Relaxed surfaces of AgI2K2HF2 (C2221)

Miller indices refer to the conventional cell with roughly a = 6.0 Å, b = 22.4 Å, c = 6.0 Å. A slab's termination, or an adsorbate's site, needn't be the most stable one. Unless it was free, the lattice is the bulk crystal's, which may come from another functional.

A (001) slab (8 Ag, 16 F, 8 H, 16 I and 16 K atoms), relaxed in r2SCAN+rVV10 with the first 26 atoms held:
64
Lattice="11.3197 0 0 3.0959 11.4278 0 0 0 27.3993" pbc="T T F"
I 9.493 0.495 12.22
H 6.037 1.431 12.22
I 2.602 2.362 12.22
K 8.399 3.858 12.22
K 5.243 4.713 12.22
I 11.041 6.209 12.22
H 7.585 7.145 12.22
I 4.15 8.076 12.22
K 9.947 9.572 12.22
K 6.791 10.427 12.22
F 6.249 2.214 13.031
F 7.797 7.928 13.031
Ag 1.16 4.282 13.7
Ag 2.708 9.996 13.7
F 7.043 5.066 14.368
F 8.591 10.78 14.368
K 7.625 1.001 15.18
K 4.469 1.856 15.18
I 10.266 3.352 15.18
H 6.831 4.283 15.18
I 3.375 5.219 15.18
K 9.173 6.715 15.18
K 6.017 7.57 15.18
I 11.814 9.066 15.18
H 8.379 9.997 15.18
I 4.923 10.933 15.18
F 7.046 5.289 8.871
F 8.678 10.95 8.874
I 10.275 3.389 9.003
I 3.36 5.192 9.009
I 11.796 9.001 9.075
I 4.937 11 9.081
K 7.739 0.912 9.362
K 4.44 1.837 9.353
H 6.841 4.413 9.421
K 9.2 6.741 9.362
K 5.923 7.663 9.364
H 8.415 10.104 9.437
F 6.597 3.382 10.121
F 8.105 9.102 10.162
Ag 11.623 1.363 10.501
Ag 12.48 4.291 10.532
Ag 2.02 7.228 10.503
F 5.811 0.622 11.457
F 7.37 6.336 11.457
F 6.611 3.473 15.943
F 8.163 9.186 15.941
Ag 11.688 1.561 16.906
Ag 1.963 7.032 16.901
Ag 2.711 10.006 16.872
F 5.845 0.519 17.254
F 7.306 6.248 17.263
H 6.126 1.537 17.967
K 8.495 3.903 18.025
K 5.145 4.676 18.021
H 7.574 7.267 17.975
K 9.989 9.523 18.058
K 6.747 10.489 18.05
I 2.602 2.32 18.326
I 11.043 6.259 18.309
I 9.506 0.472 18.395
I 4.14 8.104 18.396
F 6.371 2.395 18.522
F 7.793 8.133 18.531

A (110) slab (4 Ag, 8 F, 4 H, 8 I and 8 K atoms), relaxed in r2SCAN+rVV10 with the first 14 atoms held:
32
Lattice="5.9197 0 0 0 11.3197 0 0 0 25.9974" pbc="T T F"
F 2.291 5.495 10.79
K 4.44 3.695 11.143
H 1.48 5.283 11.573
Ag 2.96 10.932 11.573
K 4.44 6.851 11.998
F 0.669 5.07 12.356
I 1.48 8.718 12.504
I 4.44 1.054 13.494
F 3.628 4.701 13.641
K 1.48 2.921 14
H 4.44 4.489 14.425
Ag 0 10.16 14.424
K 1.48 6.077 14.855
F 5.251 4.277 15.208
I 4.407 2.747 7.541
F 3.388 6.19 8.329
K 1.456 4.333 8.382
H 4.261 6.021 8.878
Ag 4.913 0.764 9.316
K 1.38 7.608 9.259
I 4.328 9.448 9.471
F 5.313 5.838 9.59
I 1.396 1.721 10.602
I 4.356 8.051 15.395
F 2.353 3.933 16.408
I 1.368 0.323 16.527
K 4.34 2.164 16.738
Ag 1.953 9.008 16.682
H 1.301 3.75 17.119
K 4.415 5.439 17.616
F 0.428 3.582 17.668
I 1.447 7.025 18.456

A (001) slab (4 Ag, 8 F, 4 H, 8 I and 8 K atoms), relaxed in r2SCAN+rVV10 with the first 14 atoms held:
32
Lattice="5.9198 0 0 -2.9599 10.9259 0 0 0 26.7308" pbc="T T F"
F 3.771 5.453 11.408
I 2.96 1.894 12.22
K 0 3.828 12.22
H 2.96 5.453 12.22
K 0 7.098 12.22
I 2.96 9.033 12.22
F 2.149 5.453 13.031
Ag 1.483 0 13.7
F -0.811 5.473 14.368
I 0 1.893 15.18
K 2.96 3.828 15.18
H 0 5.473 15.18
K 2.96 7.098 15.18
I 0 9.032 15.18
F -1.029 5.459 8.814
I -0.006 1.823 8.953
I 0.001 9.101 8.953
K 2.948 3.768 9.381
H -0.125 5.462 9.369
K 2.962 7.155 9.385
F 0.924 5.466 10.057
Ag 1.473 0.002 10.591
Ag 1.472 10.923 10.596
F 0.853 5.476 15.907
Ag 4.431 0 17.029
F 3.894 5.456 17.181
H 2.835 5.441 17.921
K -0.024 3.727 18.078
K 0.001 7.174 18.074
I 2.937 1.935 18.244
I 2.965 8.978 18.233
F 1.956 5.429 18.481

A (130) slab (6 Ag, 12 F, 6 H, 12 I and 12 K atoms), relaxed in r2SCAN+rVV10:
48
Lattice="5.9197 0 0 0 14.0792 0 0 0 29.1071" pbc="T T F"
I 1.344 0.635 8.093
K 1.347 8.598 8.309
F 3.3 10.17 8.602
I 1.494 5.335 8.663
H 4.158 9.694 9.048
Ag 2.414 2.755 9.38
F 5.104 9.106 9.535
K 1.755 11.832 9.916
K 4.437 6.609 10.259
Ag 0.408 1.108 10.683
F 2.358 8.335 10.735
I 4.504 3.309 11.09
I 4.66 12.875 11.094
H 1.527 7.897 11.315
F 0.628 7.411 11.918
K 4.539 9.294 12.194
K 1.516 4.88 12.392
F 3.649 6.602 12.87
I 1.522 1.429 13.303
I 1.605 10.787 13.301
Ag 3.142 13.171 13.436
H 4.471 6.085 13.476
F 5.293 5.558 14.079
K 1.517 7.41 14.506
K 4.477 2.936 14.601
F 2.333 4.788 15.029
H 1.512 4.261 15.631
Ag 0.182 11.254 15.671
I 4.482 8.917 15.804
I 4.565 13.638 15.806
F 0.689 3.743 16.237
K 4.476 5.465 16.715
K 1.579 1.051 16.913
F 3.587 2.935 17.189
H 4.486 2.449 17.793
I 1.544 7.037 18.018
I 1.7 11.55 18.013
F 5.317 2.011 18.372
Ag 3.368 9.237 18.424
K 1.477 3.737 18.848
K 4.715 12.593 19.191
F 2.144 1.239 19.572
Ag 5.374 7.591 19.727
H 1.198 0.652 20.059
I 4.454 5.01 20.444
F 0.34 0.176 20.505
K 4.306 1.748 20.798
I 4.304 9.71 21.014

A (150) slab (6 Ag, 12 F, 6 H, 12 I and 12 K atoms), relaxed in r2SCAN+rVV10 with the first 18 atoms held:
48
Lattice="5.9197 0 0 0 18.3957 0 0 0 25.6389" pbc="T T F"
I 4.44 13.031 10.827
I 1.48 6.019 11.296
K 1.48 2.489 11.498
F 2.291 18.191 11.467
Ag 2.96 8.332 11.942
H 1.48 17.538 11.949
K 1.48 14.18 12.383
F 0.669 16.886 12.43
I 1.48 10.65 12.584
I 4.44 3.638 13.055
F 3.628 15.798 13.208
K 4.44 0.108 13.256
Ag 0 5.956 13.697
H 4.44 15.145 13.69
K 4.44 11.799 14.141
F 5.251 14.492 14.172
I 4.44 8.269 14.343
I 1.48 1.257 14.812
I 1.381 10.977 7.385
F 2.151 4.844 8.122
K 1.608 7.524 8.206
H 1.515 4.086 8.538
K 1.427 0.668 8.921
I 1.496 15.629 8.881
F 0.786 3.223 9.029
Ag 2.28 12.91 9.052
K 4.41 4.548 9.625
I 4.526 8.529 9.574
F 3.561 1.972 9.795
Ag 0.301 10.876 9.967
H 4.392 1.369 10.202
F 5.278 0.702 10.613
K 4.441 16.498 10.664
F 2.318 13.586 15.026
K 1.482 16.186 14.975
H 1.432 12.919 15.437
Ag 3.261 3.412 15.672
F 0.601 12.316 15.844
K 1.45 9.74 16.014
I 1.566 5.759 16.065
Ag 5.24 1.378 16.587
F 3.746 11.064 16.61
K 4.387 13.619 16.718
I 4.456 17.055 16.758
H 4.475 10.202 17.101
K 4.567 6.763 17.433
F 5.111 9.443 17.517
I 4.341 3.311 18.254

A (061) slab (16 Ag, 32 F, 16 H, 32 I and 32 K atoms), relaxed in r2SCAN+rVV10 with the first 42 atoms held:
128
Lattice="11.8397 0 0 -2.9599 20.8508 0 0 0 27.9677" pbc="T T F"
K 2.96 17.584 11.816
K 8.88 17.584 11.816
F 2.149 14.893 12.091
F 8.068 14.893 12.091
Ag 4.437 5.042 12.433
Ag 10.357 5.042 12.433
F -0.811 16.042 12.775
F 5.108 16.042 12.775
K 0 13.35 13.05
K 5.92 13.35 13.05
I 0 9.815 13.147
I 5.92 9.815 13.147
H 0 16.733 13.2
H 5.92 16.733 13.2
I 2.96 2.789 13.27
I 8.88 2.789 13.27
K 0 20.105 13.367
K 5.92 20.105 13.367
F 0.811 17.424 13.625
F 6.731 17.424 13.625
Ag 1.483 7.563 13.984
Ag 7.403 7.563 13.984
F -2.149 18.552 14.343
F 3.771 18.552 14.343
K 2.96 15.871 14.601
K 8.88 15.871 14.601
I 2.96 12.336 14.697
I 8.88 12.336 14.697
I 0 5.31 14.821
I 5.92 5.31 14.821
H 2.96 19.243 14.768
H 8.88 19.243 14.768
K 0 1.775 14.918
K 5.92 1.775 14.918
F 2.149 19.934 15.193
F 8.068 19.934 15.193
Ag 4.437 10.084 15.535
Ag 10.357 10.084 15.535
F 2.149 0.233 15.877
F 8.068 0.233 15.877
K 0 18.392 16.152
K 5.92 18.392 16.152
I 2.448 15.516 7.666
I 2.861 2.183 8.135
I 9.089 2.107 8.268
F 3.666 8.242 8.359
F 9.576 8.192 8.366
K 3.173 5.647 8.548
I 8.851 15.664 8.458
K 9.032 5.59 8.587
Ag 4.072 17.334 8.603
H 3.003 9.011 8.743
H 8.918 8.97 8.751
K 2.921 12.37 8.837
K 8.816 12.361 8.792
F 8.192 9.828 9.189
F 2.262 9.863 9.181
K 5.897 8.62 9.836
K -0.045 8.677 9.818
F -0.882 11.201 9.825
F 5.029 11.161 9.84
Ag 3.771 0.343 9.897
I 5.855 18.666 9.977
I 6.024 4.772 10.079
I 0.202 4.863 10.124
I 0.086 18.533 10.123
H -0.042 11.829 10.179
H 5.875 11.79 10.199
K -0.089 15.115 10.234
K 6.067 15.105 10.321
Ag 7.533 2.385 10.544
F 0.855 12.507 10.534
F 6.763 12.465 10.553
Ag 1.751 2.344 10.691
Ag 10.446 2.49 10.678
F 3.793 13.567 11.2
F 9.702 13.459 11.353
I 2.995 7.308 11.633
I 8.907 7.287 11.637
K 2.954 10.809 11.609
K 8.874 10.822 11.612
H 2.966 14.227 11.644
I 0.008 0.233 11.659
I 5.948 0.357 11.69
H 8.903 14.166 11.698
H 2.965 0.897 16.318
H 8.905 0.964 16.276
K 2.952 4.309 16.342
I 2.986 7.839 16.332
I 8.916 7.819 16.334
I 0.032 14.767 16.281
I 5.926 14.892 16.307
K 8.876 4.313 16.372
F 9.698 1.671 16.617
F 3.795 1.558 16.764
Ag 4.517 12.636 17.284
Ag 7.681 12.773 17.266
F 0.844 2.623 17.434
F 6.774 2.657 17.413
Ag 1.598 12.761 17.465
K 6.062 0.022 17.648
K 11.762 0.008 17.731
H -0.048 3.313 17.789
H 5.88 3.32 17.768
I 6.118 10.263 17.845
I 8.965 17.441 17.845
I 0.108 10.358 17.887
I 2.898 17.307 17.991
F 5.028 3.944 18.128
F 10.959 3.948 18.141
K -0.026 6.494 18.138
K 5.878 6.462 18.143
Ag 9.691 14.779 18.068
F 2.274 5.28 18.767
F 8.18 5.281 18.798
K 2.909 2.764 19.123
K 8.829 2.758 19.181
H 2.999 6.145 19.211
H 8.922 6.126 19.23
K 3.11 9.533 19.383
K 9.096 9.484 19.417
Ag 1.117 18.642 19.365
I 5.897 20.306 19.5
F 3.649 6.922 19.597
F 9.593 6.895 19.613
I 3.189 13.016 19.711
I 8.769 12.947 19.831
I -0.501 20.467 20.3

A (151) slab (8 Ag, 16 F, 8 H, 16 I and 16 K atoms), relaxed in r2SCAN+rVV10 with the first 32 atoms held:
64
Lattice="8.3718 0 0 2.0933 15.129 0 0 0 26.2863" pbc="T T F"
F 5.233 9.799 10.803
I 5.233 14.485 11.085
I 9.419 14.486 11.085
K 3.14 11.64 11.258
K 7.326 11.641 11.258
F 2.194 9.019 11.646
H 5.233 9.005 11.632
F 8.271 9.019 11.646
H 9.418 9.02 11.646
K 3.14 6.384 12.019
K 7.325 6.384 12.019
I 1.047 3.539 12.193
I 5.232 3.539 12.192
Ag 1.049 0.725 12.393
Ag 5.23 0.722 12.396
F 5.233 8.211 12.46
F 1.047 6.903 13.826
I 5.233 11.59 14.108
I 9.418 11.59 14.108
K 3.14 8.745 14.281
K 7.325 8.745 14.281
H 1.047 6.109 14.654
F 4.085 6.124 14.669
H 5.232 6.124 14.669
F 6.38 6.124 14.669
K 3.139 3.488 15.042
K 7.325 3.489 15.042
I 1.046 0.643 15.215
I 5.232 0.644 15.216
Ag 3.137 12.956 15.419
Ag 7.328 12.959 15.416
F 1.047 5.316 15.483
I 3.142 2.145 7.936
I 7.323 2.221 8.001
F 9.419 12.741 8.055
K 3.078 14.435 8.259
K 7.388 14.433 8.259
H 9.418 11.915 8.722
F 4.091 11.84 8.812
H 5.233 11.839 8.814
F 6.375 11.838 8.813
K 3.117 9.237 9.049
K 7.348 9.234 9.049
I 1.049 6.47 9.133
I 5.228 6.491 9.124
Ag 1.09 3.636 9.213
Ag 5.19 3.659 9.202
F 9.418 10.958 9.523
F 5.233 4.255 16.898
K 3.148 5.845 17.169
K 7.316 5.85 17.168
I 9.423 8.749 17.311
I 5.225 8.762 17.311
Ag 3.147 10.704 17.275
Ag 7.336 10.68 17.251
H 1.044 3.379 17.549
F 2.186 3.381 17.558
F 8.276 3.381 17.559
H 5.23 3.299 17.679
K 3.179 0.867 17.96
K 7.271 0.867 17.96
F 5.226 2.463 18.341
I 7.3 13.116 18.403
I 3.113 13.153 18.411

A (021) slab (4 Ag, 8 F, 4 H, 8 I and 8 K atoms), relaxed in r2SCAN+rVV10 with the first 12 atoms held:
32
Lattice="5.9198 0 0 -2.9599 12.4265 0 0 0 25.9091" pbc="T T F"
I 0 0.959 11.304
K 0 6.946 11.427
F 3.771 5.113 11.498
H 2.96 5.499 12.211
F 2.149 5.886 12.924
K 0 4.071 12.985
I 0 10.057 13.108
Ag 4.437 0 13.507
I 2.96 2.37 13.906
K 2.96 8.355 14.03
F -0.811 6.541 14.09
H 0 6.927 14.804
I 0.04 7.159 7.723
K -0.272 1.448 7.984
I -0.233 12.178 8.239
F 4.859 3.684 9.031
K 3.045 5.785 8.952
Ag 0.444 9.572 9.06
H -0.095 4.083 9.614
F 0.814 4.406 10.154
I 2.942 8.983 10.283
K 2.956 2.689 10.638
Ag -1.167 11.191 10.881
F 0.887 7.35 15.36
Ag 0.547 1.558 15.475
I 2.869 11.402 15.809
K 2.951 5.572 15.877
F 3.762 7.928 16.401
I 0.011 3.934 16.619
K -0.034 9.152 17.021
H 2.897 8.26 17.314
F 2.207 8.514 18.022

A (171) slab (10 Ag, 20 F, 10 H, 20 I and 20 K atoms), relaxed in r2SCAN+rVV10 with the first 20 atoms held:
80
Lattice="8.3718 0 0 -2.0925 18.2761 0 0 0 26.9417" pbc="T T F"
F 1.047 11.568 11.654
F 5.233 10.052 12.785
Ag 1.049 0.841 12.852
Ag 5.23 0.837 12.855
I 1.047 3.649 13.12
I 5.232 3.648 13.12
K 3.14 6.483 13.42
K 7.325 6.483 13.42
F -0.101 9.144 13.487
H 1.047 9.144 13.487
F 2.194 9.144 13.487
H 5.233 9.132 13.471
K -1.046 11.793 13.538
K 3.14 11.793 13.538
I 1.047 14.628 13.838
I 5.233 14.627 13.838
F 5.233 8.212 14.157
F 1.047 6.696 15.287
Ag -1.048 15.758 15.357
Ag 3.142 15.761 15.354
I 1.044 12 6.09
I 5.22 10.68 7.409
Ag 1.058 9.899 7.65
F 5.222 16.638 7.98
K -1.098 18.166 8.442
I 3.148 2.794 8.549
K -1.064 13.275 8.463
K 3.151 13.287 8.459
K 3.212 18.224 8.498
Ag 5.204 8.383 8.624
H 5.225 15.761 8.583
I 7.375 2.875 8.669
F -0.091 15.727 8.709
H 1.056 15.732 8.717
F 2.191 15.751 8.716
I 1.053 7.818 9.247
F 5.231 14.74 9.277
F 1.048 13.353 10.233
Ag 5.208 3.157 10.419
Ag 1.134 2.831 10.506
I 5.226 6.625 10.541
H 1.048 12.475 10.947
K -1.092 9.827 11.026
K 3.181 9.834 11.031
F 4.084 12.404 10.966
H 5.231 12.417 10.962
F 6.379 12.4 10.964
K -1.065 15.116 11.122
K 3.161 15.119 11.126
I 1.043 17.973 11.325
I 5.236 17.946 11.352
I 1.045 0.287 15.563
I 5.229 0.283 15.555
F 4.084 5.728 15.808
H 5.231 5.739 15.838
F 6.379 5.727 15.806
K 3.162 3.174 15.889
K 7.3 3.173 15.89
H 1.046 5.723 15.933
K 3.12 8.318 16.377
K 7.342 8.314 16.376
I 5.239 11.333 16.391
I 1.039 11.35 16.394
F 1.044 4.757 16.506
Ag 3.15 13.134 16.894
Ag -1.057 13.158 16.906
F 5.231 3.443 17.661
H 5.23 2.444 18.321
F -0.096 2.506 18.271
H 1.044 2.521 18.266
F 2.185 2.508 18.271
I -1.049 15.485 18.268
I 3.136 15.45 18.257
K 3.18 0.052 18.392
K 7.279 0.051 18.392
K 3.164 5.054 18.548
K 7.298 5.053 18.549
F 5.23 1.522 18.904
I 5.231 7.642 18.946
I 1.045 7.591 18.989
